Relaxed crystal structures

BaZrTe3 (Pnma), relaxed in HSE06:
{"group": "Pnma", "cell": {"a": 9.766, "b": 4.313, "c": 16.083}, "sites": [["Ba", "4c", 0.0618, 0.25, 0.1745], ["Zr", "4c", 0.3372, 0.25, 0.9422], ["Te", "4c", 0.2155, 0.25, 0.7842], ["Te", "4c", 0.3354, 0.25, 0.5062], ["Te", "4c", 0.4735, 0.25, 0.1067]]}

Ba8Zr3Sb4O24 (I4/mmm), relaxed in HSE06:
{"group": "I4/mmm", "cell": {"a": 8.257, "c": 16.639}, "sites": [["Ba", "16m", 0.2327, 0.2327, 0.382], ["Zr", "2a", 0, 0, 0], ["Zr", "4d", 0, 0.5, 0.25], ["Sb", "4c", 0, 0.5, 0], ["Sb", "4e", 0, 0, 0.2423], ["O", "4e", 0, 0, 0.125], ["O", "4e", 0, 0, 0.357], ["O", "8g", 0, 0.5, 0.1238], ["O", "8i", 0.2528, 0, 0], ["O", "8j", 0.229, 0.5, 0], ["O", "16n", 0, 0.2459, 0.2437]]}

Ba8Zr3Sb4O24 (P-3m1), relaxed in HSE06:
{"group": "P-3m1", "cell": {"a": 5.836, "c": 19.17}, "sites": [["Zr", "1a", 0, 0, 0], ["Sb", "2d", "1/3", "2/3", 0.1251], ["Zr", "2d", "2/3", "1/3", 0.2559], ["Sb", "2c", 0, 0, 0.3802], ["Ba", "2d", "2/3", "1/3", 0.0653], ["Ba", "2c", 0, 0, 0.1926], ["Ba", "2d", "1/3", "2/3", 0.3263], ["Ba", "2d", "2/3", "1/3", 0.4634], ["O", "6i", 0.1718, 0.8282, 0.0615], ["O", "6i", 0.4977, 0.5023, 0.1796], ["O", "6i", 0.8395, 0.1605, 0.3062], ["O", "6i", 0.1657, 0.8343, 0.4265]]}

BaZrTeO6 (P-31c), relaxed in HSE06:
{"group": "P-31c", "cell": {"a": 5.437, "c": 11.357}, "sites": [["Ba", "2b", 0, 0, 0], ["Zr", "2c", "1/3", "2/3", 0.25], ["Te", "2d", "2/3", "1/3", 0.25], ["O", "12i", 0.0239, 0.3977, 0.6537]]}
